Relaxed point defects in AgCd2AlS4 (I-42m)

Each is one defect in a periodic cell, named by the atoms that it adds and removes. Nearby atoms may have rearranged, and its site needn't be the most stable one. Unless it was free, the lattice is the bulk crystal's, which may come from another functional.

One S vacancy (Ag6Al6Cd12S23, charge +2), relaxed in r2SCAN:
47
Lattice="2.9088 -8.7265 -5.4987 2.9088 8.7265 -5.4987 8.7265 -2.9088 5.4987" pbc="T T T"
Cd 5.857 -2.959 -8.274
S 4.493 -1.319 -6.856
S 7.157 -4.513 -6.809
S 10.264 -1.37 -6.782
S 4.466 4.439 -6.786
Al 5.829 -5.793 -5.535
Ag 8.712 -2.991 -5.531
Ag 2.906 -2.888 -5.468
Al 5.423 -0.387 -5.124
S 12.923 -1.337 -4.282
S 4.479 7.106 -4.295
S 7.197 -7.022 -4.233
S 10.34 -4.461 -4.239
S 4.616 -4.387 -4.247
S 7.171 -1.336 -4.242
S 4.439 1.323 -4.209
S 10.274 1.272 -4.247
S 7.095 4.455 -4.244
Cd 6.259 -9.026 -3.212
Cd 2.621 -5.366 -3.235
Cd 11.584 2.903 -2.753
Cd 8.83 -5.785 -2.729
Cd 11.577 -2.846 -2.748
Cd 2.828 0.022 -2.653
Cd 8.709 0.024 -2.694
Cd 5.851 2.86 -2.713
Cd 8.738 5.751 -2.742
Cd 5.894 -2.894 -2.628
S 7.5 -4.215 -1.265
S 4.231 -1.583 -1.253
S 10.055 -7.407 -1.24
S 10.049 -1.556 -1.245
S 1.544 1.62 -1.212
S 7.396 1.57 -1.222
S 10.054 4.213 -1.249
Al 8.684 -8.742 -0.061
Al 2.899 -2.954 -0.059
Al 8.763 -2.879 0.039
Ag 11.578 0.022 -0.001
Al 8.731 2.905 0.023
Ag 5.809 -0.007 0.064
Ag 6.141 -5.494 0.388
S 10.06 -4.236 1.305
S 7.391 -1.603 1.297
S 10.041 1.587 1.293
Cd 8.712 0.005 2.748
Ag 8.706 -2.919 5.467

One S vacancy (Ag6Al6Cd12S23, charge -2), relaxed in r2SCAN:
47
Lattice="2.9088 -8.7265 -5.4987 2.9088 8.7265 -5.4987 8.7265 -2.9088 5.4987" pbc="T T T"
Ag 5.861 -0.063 -10.779
Cd 5.82 -2.767 -8.324
Cd 6.207 2.127 -7.359
S 7.065 -4.434 -6.809
S 4.273 -1.456 -6.758
S 10.337 -1.292 -6.839
S 4.666 4.43 -6.786
Al 5.486 0.174 -5.692
Ag 8.647 -2.769 -5.592
Al 5.805 -5.784 -5.477
Al 11.68 -0.072 -5.485
Ag 2.943 -3.167 -5.379
Al 5.824 5.814 -5.446
S 7.248 -7.135 -4.403
S 6.968 -1.144 -4.414
S 10.287 -4.436 -4.335
S 10.324 1.319 -4.276
S 7.214 4.38 -4.311
S 4.451 -4.701 -4.056
S 13.055 -1.239 -4.149
S 4.296 1.33 -4.106
S 4.693 7.217 -4.081
Cd 5.767 -2.882 -2.924
Cd 8.67 -0.022 -2.879
Cd 8.702 -5.779 -2.828
Cd 11.665 -2.867 -2.837
Cd 5.753 2.935 -2.769
Cd 8.72 5.774 -2.769
Cd 11.715 2.772 -2.721
Cd 2.79 -0.056 -2.638
Cd 5.946 -7.959 -2.238
S 7.436 -4.114 -1.372
S 9.991 -7.401 -1.311
S 4.243 -1.621 -1.273
S 10.047 -1.535 -1.325
S 7.423 1.614 -1.346
S 10.125 4.221 -1.282
S 1.526 1.609 -1.215
Ag 5.752 -5.986 -0.392
Ag 5.892 -0.061 -0.079
Ag 11.663 0.076 -0.069
Al 8.725 2.941 -0.052
Al 8.765 -2.891 -0.039
S 10.03 -4.269 1.247
S 10.028 1.631 1.247
S 7.443 -1.603 1.272
Cd 8.734 0.032 2.758

One S vacancy (Ag6Al6Cd12S23, charge -1, atomic moments summing to 0.5 μB), relaxed in r2SCAN:
47
Lattice="2.9088 -8.7265 -5.4987 2.9088 8.7265 -5.4987 8.7265 -2.9088 5.4987" pbc="T T T"
Ag 5.855 -0.029 -10.811
Cd 5.841 -2.817 -8.309
Cd 6.209 2.326 -7.593
S 7.08 -4.461 -6.77
S 4.381 -1.376 -6.769
S 10.34 -1.274 -6.805
S 4.637 4.445 -6.795
Ag 8.558 2.6 -5.915
Ag 8.689 -2.819 -5.579
Al 5.619 0.16 -5.642
Al 5.798 -5.808 -5.461
Al 11.693 -0.034 -5.466
Al 5.836 5.827 -5.463
Ag 2.966 -3.068 -5.383
S 7.036 -1.163 -4.389
S 7.182 -7.153 -4.292
S 10.289 -4.46 -4.294
S 10.29 1.343 -4.305
S 7.214 4.389 -4.331
S 4.38 1.379 -4.187
S 4.437 -4.676 -4.064
S 13.053 -1.231 -4.104
S 4.679 7.224 -4.08
Cd 5.79 -2.883 -2.887
Cd 8.721 -5.806 -2.784
Cd 11.641 -2.88 -2.818
Cd 8.69 0.007 -2.832
Cd 5.787 2.957 -2.754
Cd 8.707 5.784 -2.772
Cd 2.848 -0.022 -2.716
Cd 11.69 2.818 -2.744
Cd 5.768 -8.206 -2.348
S 10.046 -7.402 -1.282
S 7.377 -4.195 -1.33
S 4.242 -1.595 -1.29
S 10.018 -1.567 -1.321
S 7.411 1.612 -1.311
S 10.111 4.237 -1.27
S 1.558 1.588 -1.238
Ag 11.619 0.076 -0.091
Al 8.719 -2.915 -0.039
Ag 5.839 -0.022 -0.033
Al 8.732 2.938 -0.033
S 10.035 -4.253 1.237
S 7.417 -1.6 1.264
S 10.038 1.623 1.26
Cd 8.738 0.004 2.75

One Ag vacancy (Ag5Al6Cd12S24, charge -1), relaxed in r2SCAN:
47
Lattice="2.9088 -8.7265 -5.4987 2.9088 8.7265 -5.4987 8.7265 -2.9088 5.4987" pbc="T T T"
Cd 5.848 -2.882 -8.334
Cd 8.674 -0.043 -8.334
S 7.148 -4.471 -6.788
S 4.503 -1.328 -6.797
S 10.305 -1.279 -6.798
S 7.131 1.313 -6.8
S 4.534 4.467 -6.786
Al 5.816 -5.816 -5.541
Ag 8.757 -2.892 -5.523
Al 5.813 -0.001 -5.52
Al 11.634 0.003 -5.474
Al 5.818 5.809 -5.477
S 12.977 -1.362 -4.33
S 4.454 7.162 -4.346
S 7.134 -7.12 -4.233
S 4.512 -4.491 -4.242
S 10.306 -4.509 -4.233
S 7.143 -1.314 -4.241
S 4.486 1.297 -4.228
S 10.312 1.345 -4.214
S 7.166 4.491 -4.216
Cd 2.874 -5.864 -2.838
Cd 5.822 -2.909 -2.759
Cd 11.678 -2.884 -2.815
Cd 5.816 2.9 -2.758
Cd 8.727 -5.823 -2.75
Cd 2.867 0.026 -2.688
Cd 8.735 -0.002 -2.743
Cd 11.605 2.939 -2.661
Cd 8.766 5.775 -2.667
S 10.04 -7.395 -1.26
S 7.412 -4.222 -1.266
S 4.236 -1.608 -1.274
S 10.057 -1.611 -1.276
S 7.384 1.563 -1.256
S 1.56 1.546 -1.18
S 10.084 4.257 -1.158
Ag 5.808 -5.832 -0.021
Ag 11.636 -5.808 -0.006
Al 8.734 -2.912 0.021
Ag 5.796 -0.029 0.026
Ag 11.634 0.012 -0.01
Al 8.731 2.903 -0.014
S 10.043 -4.239 1.297
S 7.408 -1.603 1.296
S 10.014 1.557 1.287
Cd 8.753 -0.05 2.826

One Cd vacancy (Ag6Al6Cd11S24, charge -2), relaxed in r2SCAN:
47
Lattice="2.9088 -8.7265 -5.4987 2.9088 8.7265 -5.4987 8.7265 -2.9088 5.4987" pbc="T T T"
Cd 5.818 -2.871 -8.261
Cd 8.624 0.106 -8.189
S 7.149 -4.496 -6.796
S 10.297 -1.285 -6.796
S 6.997 1.389 -6.837
S 4.631 4.429 -6.841
S 4.479 -1.337 -6.747
Ag 8.633 2.838 -5.588
Ag 3.012 2.965 -5.591
Al 5.792 -5.764 -5.473
Ag 8.729 -2.889 -5.51
Al 5.871 0.013 -5.539
Al 11.653 -0.044 -5.452
Al 5.759 5.801 -5.535
Ag 2.965 -3.005 -5.423
Ag 14.477 -2.805 -5.426
S 7.141 -7.135 -4.247
S 4.424 -4.641 -4.17
S 10.329 -4.486 -4.209
S 7.115 -1.344 -4.195
S 13.016 -1.188 -4.155
S 4.5 1.287 -4.23
S 10.301 1.341 -4.245
S 7.132 4.523 -4.229
S 4.496 7.177 -4.243
Cd 5.716 -3.019 -2.819
Cd 11.74 -2.82 -2.803
Cd 2.919 -0.035 -2.757
Cd 8.752 -0.017 -2.767
Cd 5.818 2.9 -2.792
Cd 8.704 -5.816 -2.746
Cd 11.717 2.807 -2.675
Cd 8.712 5.819 -2.733
S 10.021 -7.409 -1.275
S 7.387 -4.224 -1.26
S 4.245 -1.599 -1.261
S 10.065 -1.596 -1.253
S 1.621 1.586 -1.291
S 7.418 1.593 -1.279
S 10.062 4.225 -1.275
Al 8.734 -2.922 0.001
Ag 5.815 -0.001 -0.006
Al 8.732 2.923 0.002
S 10.035 -4.257 1.27
S 7.418 -1.592 1.279
S 10.049 1.581 1.26
Cd 8.733 0.007 2.782

One Cd vacancy (Ag6Al6Cd11S24, charge -1, atomic moments summing to 0.7 μB), relaxed in r2SCAN:
47
Lattice="2.9088 -8.7265 -5.4987 2.9088 8.7265 -5.4987 8.7265 -2.9088 5.4987" pbc="T T T"
Cd 5.822 -2.88 -8.258
Cd 8.631 0.094 -8.205
S 4.608 4.43 -6.852
S 7.157 -4.495 -6.798
S 10.294 -1.293 -6.81
S 7.035 1.383 -6.783
S 4.489 -1.331 -6.74
Ag 8.671 2.844 -5.573
Ag 2.999 2.976 -5.591
Al 5.802 -5.767 -5.491
Ag 8.732 -2.889 -5.517
Al 11.652 -0.051 -5.479
Al 5.862 0.007 -5.5
Al 5.758 5.795 -5.548
Ag 2.965 -2.983 -5.428
Ag 14.472 -2.826 -5.418
S 10.295 1.323 -4.257
S 7.131 4.503 -4.256
S 4.495 7.17 -4.252
S 7.134 -7.126 -4.24
S 4.43 -4.61 -4.204
S 10.323 -4.482 -4.208
S 7.123 -1.355 -4.189
S 13.012 -1.197 -4.167
S 4.484 1.294 -4.229
Cd 5.722 -3.011 -2.809
Cd 11.723 -2.826 -2.804
Cd 5.819 2.895 -2.793
Cd 8.708 5.812 -2.75
Cd 8.715 -5.816 -2.739
Cd 2.912 -0.029 -2.742
Cd 8.742 -0.022 -2.747
Cd 11.702 2.825 -2.692
S 10.037 -7.406 -1.266
S 4.243 -1.596 -1.258
S 10.071 -1.595 -1.251
S 1.601 1.58 -1.271
S 7.416 1.597 -1.273
S 10.059 4.236 -1.267
S 7.387 -4.228 -1.249
Al 8.735 -2.912 0.004
Ag 5.811 0.006 -0.003
Al 8.729 2.925 0.01
S 10.04 -4.256 1.262
S 7.413 -1.588 1.274
S 10.054 1.582 1.259
Cd 8.736 0.004 2.771

One Al vacancy (Ag6Al5Cd12S24, charge -3), relaxed in r2SCAN:
47
Lattice="2.9088 -8.7265 -5.4987 2.9088 8.7265 -5.4987 8.7265 -2.9088 5.4987" pbc="T T T"
Ag 5.8 -0.016 -10.911
Cd 5.721 -2.828 -8.169
Cd 8.645 0.107 -8.193
Cd 5.942 2.835 -8.187
S 7.139 -4.471 -6.771
S 10.311 -1.312 -6.79
S 4.515 4.484 -6.771
S 4.52 -1.287 -6.721
S 7.107 1.277 -6.722
Al 5.815 -5.768 -5.502
Al 11.613 -0.014 -5.483
Al 5.824 5.81 -5.493
Ag 8.67 -2.84 -5.337
Ag 2.988 2.871 -5.317
S 7.152 -7.137 -4.277
S 10.313 -4.5 -4.27
S 7.094 -1.284 -4.275
S 4.531 1.266 -4.276
S 4.484 -4.467 -4.242
S 12.929 -1.301 -4.197
S 10.303 1.309 -4.215
S 7.137 4.483 -4.219
S 4.516 7.115 -4.206
Cd 8.709 -5.794 -2.776
Cd 5.916 -2.843 -2.826
Cd 8.668 -0.151 -2.814
Cd 2.998 0.101 -2.794
Cd 5.687 2.835 -2.822
Cd 8.699 5.816 -2.757
Cd 11.701 -3.004 -2.67
Cd 11.654 2.87 -2.748
S 10.012 -7.42 -1.287
S 4.223 -1.615 -1.281
S 7.427 1.595 -1.334
S 10.051 4.227 -1.274
S 7.427 -4.231 -1.233
S 10.08 -1.586 -1.236
S 1.565 1.586 -1.224
Ag 5.765 -5.873 -0.175
Ag 11.652 -5.767 -0.2
Ag 5.84 -0.008 -0.089
Al 8.777 -2.915 0.015
Al 8.705 2.889 -0.031
S 10.038 1.591 1.241
S 10.056 -4.231 1.319
S 7.419 -1.593 1.274
Cd 8.754 0.01 2.757

One interstitial S atom (Ag6Al6Cd12S25, charge -2), loosely relaxed in r2SCAN:
49
Lattice="2.9088 -8.7265 -5.4987 2.9088 8.7265 -5.4987 8.7265 -2.9088 5.4987" pbc="T T T"
Cd 5.909 -2.884 -8.174
Cd 5.868 2.972 -8.129
Cd 8.717 -0.021 -8.04
S 10.431 -1.349 -6.757
S 4.425 4.523 -6.752
S 4.541 -1.279 -6.722
S 7.155 -4.492 -6.629
S 7.137 1.361 -6.606
Ag 3.082 -8.542 -5.451
Al 5.679 -5.794 -5.477
Ag 2.894 2.899 -5.46
Al 5.719 5.865 -5.486
Ag 8.764 -2.82 -5.431
Al 5.808 0.015 -5.395
Ag 8.788 2.973 -5.352
S 7 4.556 -4.258
S 6.806 -7.15 -4.164
S 4.436 -4.42 -4.2
S 10.43 -4.291 -4.212
S 10.381 1.204 -4.217
S 4.446 1.309 -4.161
S 4.523 7.222 -4.153
S 7.12 -1.324 -4.136
S 13.06 -1.273 -4.127
Cd 8.855 -6.001 -3.028
Cd 2.738 0.056 -2.757
Cd 5.893 -3.01 -2.675
Cd 11.679 -2.806 -2.673
Cd 11.464 2.931 -2.683
Cd 8.682 -0.015 -2.612
Cd 5.739 2.873 -2.643
Cd 8.72 5.517 -2.61
S 8.101 2.342 -2.153
S 7.499 -4.429 -1.37
S 4.073 -1.676 -1.441
S 1.486 1.763 -1.412
S 10.113 -7.411 -1.217
S 9.986 -1.624 -1.164
S 10.248 4.345 -0.98
Ag 5.539 -0.251 -0.234
Al 8.842 -8.738 0.025
Ag 11.653 -5.791 -0.042
Al 8.692 -3.096 0.009
Al 8.676 2.838 0.03
S 7.117 1.265 0.645
S 10.049 -4.351 1.287
S 7.324 -1.973 1.308
S 10.244 1.676 1.306
Cd 8.535 0.047 2.439

One interstitial S atom (Ag6Al6Cd12S25, charge -1, atomic moments summing to 0.7 μB), relaxed in r2SCAN:
49
Lattice="2.9088 -8.7265 -5.4987 2.9088 8.7265 -5.4987 8.7265 -2.9088 5.4987" pbc="T T T"
Cd 5.933 -2.857 -8.13
Cd 8.667 -0.006 -8.078
S 10.381 -1.303 -6.753
S 4.533 -1.275 -6.72
S 4.449 4.482 -6.726
S 7.169 -4.492 -6.622
S 7.12 1.375 -6.63
Ag 3.033 -8.589 -5.475
Al 5.689 -5.796 -5.487
Al 5.753 5.815 -5.466
Ag 8.779 -2.831 -5.447
Al 5.809 0.022 -5.408
Ag 2.9 2.892 -5.439
S 6.834 -7.14 -4.158
S 4.426 -4.416 -4.237
S 10.452 -4.268 -4.186
S 7.121 -1.333 -4.171
S 13.032 -1.244 -4.184
S 4.441 1.288 -4.154
S 10.373 1.297 -4.231
S 7.072 4.518 -4.215
S 4.524 7.192 -4.181
Cd 8.811 -5.905 -3.044
Cd 8.8 -0.102 -2.753
Cd 2.956 -5.758 -2.681
Cd 5.872 -2.999 -2.71
Cd 11.716 -2.77 -2.656
Cd 2.761 0.02 -2.731
Cd 5.686 2.937 -2.728
Cd 11.562 2.929 -2.671
Cd 8.705 5.621 -2.589
S 7.898 2.079 -1.889
S 7.481 -4.378 -1.366
S 4.09 -1.704 -1.404
S 1.498 1.724 -1.39
S 10.071 -7.392 -1.326
S 10.011 -1.61 -1.154
S 10.197 4.304 -1.057
Ag 11.621 -5.813 -0.094
Al 8.812 -8.691 -0.01
Al 8.703 -3.072 0.009
Ag 5.463 -0.348 0.005
Ag 5.866 -5.753 0.092
Al 8.758 2.902 0.125
S 7.126 1.288 0.576
S 10.064 -4.344 1.271
S 7.354 -1.928 1.333
S 10.27 1.683 1.348
Cd 8.604 0.039 2.456

One interstitial Cd atom (Ag6Al6Cd13S24, charge +2), relaxed in r2SCAN:
49
Lattice="2.9088 -8.7265 -5.4987 2.9088 8.7265 -5.4987 8.7265 -2.9088 5.4987" pbc="T T T"
Ag 5.784 -0.01 -10.932
Cd 5.825 -2.915 -8.203
Cd 8.457 0.005 -8.155
S 10.367 -1.27 -6.909
S 4.495 -1.307 -6.78
S 7.172 -4.502 -6.74
S 7.06 1.405 -6.688
S 4.494 4.488 -6.747
Al 5.844 -5.797 -5.492
Ag 8.735 -2.871 -5.518
Al 5.778 0.008 -5.477
Ag 2.939 2.902 -5.493
Ag 8.739 2.901 -5.484
Al 5.792 5.787 -5.452
S 4.465 -4.487 -4.292
S 7.162 -1.304 -4.261
S 12.961 -1.283 -4.251
S 10.314 1.328 -4.255
S 10.348 -4.41 -4.248
S 4.452 1.291 -4.191
S 7.122 4.455 -4.224
S 4.477 7.119 -4.214
S 7.052 -6.991 -3.961
Cd 2.899 -5.773 -2.762
Cd 5.808 -2.905 -2.848
Cd 2.845 -0.071 -2.812
Cd 8.754 -0.011 -2.773
Cd 5.772 2.894 -2.766
Cd 8.756 -5.489 -2.663
Cd 11.667 -2.837 -2.718
Cd 11.654 2.871 -2.745
Cd 8.705 5.511 -2.633
S 10.007 -7.424 -1.408
S 4.181 -1.66 -1.303
S 7.452 1.627 -1.278
S 7.305 -4.121 -1.195
S 10.04 -1.554 -1.24
S 10.123 4.133 -1.16
S 1.698 1.459 -1.138
Ag 5.712 0.081 -0.755
Al 8.728 -8.706 0.005
Ag 11.646 -5.807 -0.049
Al 8.747 -2.891 -0.001
Al 8.748 2.886 0.102
S 10.027 -4.301 1.205
S 10.079 1.554 1.319
S 7.569 -1.748 1.587
Cd 5.86 -0.01 2.059
Cd 9.022 -0.018 2.92

One interstitial Cd atom (Ag6Al6Cd13S24, charge +1, atomic moments summing to 0.6 μB), relaxed in r2SCAN:
49
Lattice="2.9088 -8.7265 -5.4987 2.9088 8.7265 -5.4987 8.7265 -2.9088 5.4987" pbc="T T T"
Ag 5.81 0.022 -10.964
Cd 5.818 -2.881 -8.295
Cd 8.58 0.031 -8.18
S 7.11 -4.466 -6.797
S 4.528 -1.29 -6.816
S 10.32 -1.323 -6.71
S 7.12 1.383 -6.683
S 4.504 4.501 -6.713
Ag 2.973 -2.874 -5.588
Al 5.733 -5.705 -5.528
Ag 8.674 -2.934 -5.491
Al 5.799 0.007 -5.481
Al 5.829 5.831 -5.471
Al 11.65 0.023 -5.407
Ag 8.761 2.92 -5.444
S 10.325 -4.468 -4.254
S 4.419 -4.428 -4.245
S 7.135 -1.321 -4.236
S 12.997 -1.29 -4.2
S 4.458 1.3 -4.22
S 10.322 1.335 -4.181
S 7.124 4.484 -4.213
S 4.511 7.166 -4.231
S 6.966 -6.946 -4.127
Cd 5.827 -2.918 -2.778
Cd 11.657 -2.888 -2.77
Cd 2.865 -0.034 -2.784
Cd 8.733 -0.04 -2.752
Cd 5.756 2.91 -2.772
Cd 2.925 -5.776 -2.706
Cd 8.725 -5.674 -2.748
Cd 11.676 2.904 -2.712
Cd 8.727 5.609 -2.669
S 10.037 -7.418 -1.291
S 4.217 -1.616 -1.306
S 10.061 -1.611 -1.275
S 7.427 1.621 -1.328
S 7.378 -4.215 -1.24
S 1.626 1.546 -1.221
S 10.105 4.178 -1.177
Ag 5.627 0.203 -0.466
Al 8.827 -3.006 -0.022
Ag 11.635 -0.027 -0.019
Al 8.72 2.883 0.03
S 10.117 -4.353 1.229
S 10.062 1.569 1.262
S 7.634 -1.843 1.469
Cd 5.819 -0.095 2.226
Cd 8.898 -0.025 2.777

One interstitial Al atom (Ag6Al7Cd12S24, charge +3), relaxed in r2SCAN:
49
Lattice="2.9088 -8.7265 -5.4987 2.9088 8.7265 -5.4987 8.7265 -2.9088 5.4987" pbc="T T T"
Ag 5.781 0.055 -10.924
Cd 6.012 -2.842 -8.056
S 4.422 -1.359 -6.803
S 10.277 -1.212 -6.758
S 7.093 1.327 -6.764
S 4.498 4.53 -6.753
S 7.218 -4.568 -6.738
Ag 8.735 -2.85 -5.576
Al 5.766 -0.019 -5.565
Ag 3.075 2.886 -5.538
Al 5.81 5.825 -5.459
Al 5.856 -5.831 -5.438
Ag 2.924 -2.912 -5.432
S 7.028 -1.411 -4.318
S 10.335 1.44 -4.253
S 7.172 -7.119 -4.163
S 4.515 -4.492 -4.244
S 10.274 -4.429 -4.242
S 12.97 -1.206 -4.229
S 4.438 1.228 -4.238
S 7.159 4.478 -4.22
S 4.454 7.138 -4.227
Cd 8.678 -0.004 -3.202
Cd 11.812 -2.943 -2.931
Cd 5.666 2.929 -2.933
Cd 5.755 -8.677 -2.774
Cd 2.943 -5.751 -2.727
Cd 8.716 -5.757 -2.731
Cd 5.783 -2.94 -2.72
Cd 2.905 -0.077 -2.711
Cd 11.644 2.943 -2.7
Cd 8.515 5.774 -2.577
S 9.894 -1.446 -1.261
S 7.522 1.482 -1.251
S 10.013 -7.293 -1.217
S 7.38 -4.218 -1.241
S 4.238 -1.619 -1.235
S 1.677 1.503 -1.174
S 10.054 4.298 -1.244
Ag 5.775 -5.828 -0.06
Al 8.713 -8.65 0.009
Al 8.723 -2.994 0.022
Al 8.713 0.015 0.007
Al 8.714 3.03 0.012
Ag 5.65 -0.017 0.052
S 10.051 -4.238 1.282
S 7.542 -1.448 1.289
S 9.908 1.482 1.257
Cd 8.752 -0.005 3.209

S in place of one Ag atom (Ag5Al6Cd12S25, charge +1), loosely relaxed in r2SCAN:
48
Lattice="2.9088 -8.7265 -5.4987 2.9088 8.7265 -5.4987 8.7265 -2.9088 5.4987" pbc="T T T"
Cd 5.77 -2.9 -8.327
S 7.082 -4.518 -6.837
S 4.494 -1.3 -6.841
S 10.325 -1.328 -6.81
S 7.122 1.324 -6.751
S 4.476 4.471 -6.76
Ag 8.703 -2.919 -5.57
Ag 2.927 -2.829 -5.524
Al 5.787 -0.005 -5.511
Ag 8.726 2.876 -5.467
Al 5.841 5.756 -5.526
Al 5.869 -5.729 -5.393
S 3.382 -8.169 -5.172
S 10.288 -4.51 -4.301
S 7.127 -1.338 -4.282
S 13.001 -1.22 -4.288
S 4.563 7.131 -4.257
S 7.156 -7.125 -4.215
S 4.49 -4.424 -4.22
S 4.437 1.289 -4.221
S 10.318 1.285 -4.226
S 7.121 4.451 -4.211
Cd 11.635 -2.942 -2.855
Cd 8.741 -5.768 -2.758
Cd 2.928 -0.173 -2.832
Cd 8.7 -0.038 -2.772
Cd 5.818 -8.692 -2.726
Cd 2.968 -5.765 -2.708
Cd 5.861 -2.879 -2.732
Cd 5.81 2.844 -2.741
Cd 11.562 2.893 -2.685
Cd 8.739 5.697 -2.683
S 10.068 -7.357 -1.274
S 7.388 -4.25 -1.262
S 10.062 -1.633 -1.324
S 7.358 1.497 -1.26
S 4.237 -1.6 -1.249
S 10.044 4.18 -1.185
S 1.538 1.589 -1.128
Al 8.695 -8.682 -0.089
Al 8.736 -2.93 -0.028
Ag 11.601 -0.034 -0.031
Al 8.694 2.846 -0.042
Ag 5.811 -0.054 0.056
S 9.988 -4.287 1.275
S 7.375 -1.683 1.277
S 10.01 1.521 1.268
Cd 8.557 0.014 2.653

S in place of one Cd atom (Ag6Al6Cd11S25, charge +2), loosely relaxed in r2SCAN:
48
Lattice="2.9088 -8.7265 -5.4987 2.9088 8.7265 -5.4987 8.7265 -2.9088 5.4987" pbc="T T T"
Cd 5.812 -2.911 -8.224
S 5.833 2.912 -7.784
S 7.135 -4.48 -6.772
S 4.475 -1.256 -6.827
S 10.254 -1.28 -6.836
S 6.999 1.532 -6.671
S 4.695 4.217 -6.669
Ag 2.965 -2.864 -5.558
Ag 8.741 -2.905 -5.577
Al 5.792 -5.773 -5.507
Al 5.657 0.011 -5.408
S 12.983 -1.38 -4.356
S 10.301 -4.498 -4.288
S 4.466 -4.409 -4.31
S 7.145 -1.261 -4.33
S 10.287 1.22 -4.256
S 4.5 7.046 -4.315
S 7.115 -7.089 -4.232
S 7.249 4.425 -4.152
S 4.398 1.334 -4.141
Cd 5.802 -8.727 -2.894
Cd 11.606 -2.864 -2.868
Cd 8.763 -5.81 -2.76
Cd 5.867 -2.919 -2.84
Cd 8.666 -0.031 -2.713
Cd 5.815 2.891 -2.702
Cd 2.85 -0.032 -2.633
S 10.07 -7.387 -1.275
S 7.426 -4.21 -1.306
S 4.283 -1.633 -1.276
S 10.06 -1.599 -1.305
S 10.103 4.187 -1.258
S 1.547 1.595 -1.222
S 7.389 1.559 -1.238
Al 8.748 -8.755 -0.069
Ag 5.954 -5.811 0.007
Al 8.742 -2.9 -0.02
Ag 11.55 -0.037 0.024
Al 8.726 2.884 -0.003
Ag 11.629 5.776 -0.006
Al 3.106 -2.95 0.083
Ag 5.795 -0.006 0.059
S 10.081 -4.239 1.246
S 7.426 -1.591 1.263
S 10.08 1.589 1.258
Cd 8.571 -5.753 2.523
Cd 8.738 0.005 2.739
Cd 5.873 -2.877 2.798

S in place of one Cd atom (Ag6Al6Cd11S25, charge +1, atomic moments summing to 0.7 μB), loosely relaxed in r2SCAN:
48
Lattice="2.9088 -8.7265 -5.4987 2.9088 8.7265 -5.4987 8.7265 -2.9088 5.4987" pbc="T T T"
Cd 5.814 -2.898 -8.227
S 5.877 2.956 -7.688
S 10.224 -1.263 -6.855
S 7.162 -4.485 -6.815
S 4.475 -1.246 -6.846
S 7.029 1.534 -6.605
S 4.657 4.228 -6.591
Ag 8.735 -2.908 -5.566
Al 5.803 -5.757 -5.543
Al 5.677 0.003 -5.432
S 4.485 -4.412 -4.363
S 12.963 -1.358 -4.375
S 7.119 -7.083 -4.259
S 10.306 -4.493 -4.288
S 7.141 -1.272 -4.317
S 4.499 7.076 -4.302
S 10.298 1.214 -4.239
S 4.413 1.31 -4.148
S 7.249 4.451 -4.146
Cd 5.786 -8.686 -2.897
Cd 5.84 -2.949 -2.861
Cd 11.626 -2.838 -2.884
Cd 8.752 -5.805 -2.78
Cd 2.866 -0.054 -2.652
Cd 8.677 -0.043 -2.716
Cd 5.831 2.879 -2.733
S 10.035 -7.39 -1.3
S 7.424 -4.208 -1.313
S 4.279 -1.654 -1.28
S 10.054 -1.617 -1.297
S 1.578 1.593 -1.263
S 10.11 4.171 -1.27
S 7.396 1.553 -1.249
Al 8.733 -8.767 -0.076
Ag 11.663 -5.786 -0.09
Ag 5.986 -5.786 0.048
Al 8.736 -2.914 -0.007
Ag 5.793 -0.017 0.037
Al 8.725 2.888 -0.01
Al 3.075 -2.946 0.087
Ag 11.512 -0.059 0.069
S 10.068 -4.259 1.259
S 7.421 -1.599 1.271
S 10.053 1.6 1.281
Cd 8.612 -5.804 2.571
Cd 5.871 -2.875 2.822
Cd 8.728 -0.001 2.756
Ag 8.727 -2.915 5.48

S in place of one Al atom (Ag6Al5Cd12S25, charge +3), loosely relaxed in r2SCAN:
48
Lattice="2.9088 -8.7265 -5.4987 2.9088 8.7265 -5.4987 8.7265 -2.9088 5.4987" pbc="T T T"
Cd 5.918 -3.018 -8.328
Cd 8.833 -0.135 -8.269
S 7.162 -4.524 -6.745
S 10.322 -1.374 -6.703
S 4.471 4.516 -6.748
S 4.602 -1.221 -6.627
S 7.049 1.239 -6.609
Ag 8.84 -3.057 -5.572
Al 5.824 -5.866 -5.497
S 5.824 -0.002 -5.517
Al 11.66 -0.017 -5.483
S 7.029 -1.205 -4.388
S 4.569 1.238 -4.385
S 4.497 -4.513 -4.252
S 10.316 1.342 -4.275
S 7.134 4.501 -4.264
S 13.001 -1.355 -4.226
S 4.464 7.177 -4.235
S 7.093 -7.141 -4.147
S 10.354 -4.548 -4.149
Cd 2.805 -5.703 -2.814
Cd 11.557 -2.822 -2.81
Cd 8.741 -5.875 -2.714
Cd 5.697 -2.972 -2.682
Cd 2.821 -0.102 -2.734
Cd 8.811 0.147 -2.685
Cd 5.921 2.967 -2.704
Cd 8.736 5.794 -2.746
S 7.417 -4.191 -1.355
S 10.071 -7.44 -1.257
S 10.018 -1.566 -1.288
S 4.238 -1.544 -1.257
S 1.63 1.583 -1.331
S 10.05 4.215 -1.269
S 7.374 1.568 -1.22
Ag 11.562 0.045 -0.051
Ag 5.902 -5.707 0.032
Al 2.895 -2.877 -0.001
Al 8.686 -2.888 -0.009
Al 8.755 2.904 0.015
Ag 11.587 -5.893 0.058
Ag 5.781 0.038 0.093
S 10.043 -4.241 1.19
S 7.364 -1.602 1.259
S 10.038 1.567 1.321
Cd 8.718 -5.788 2.733
Cd 8.685 -0.057 2.742
Ag 8.738 -2.889 5.388
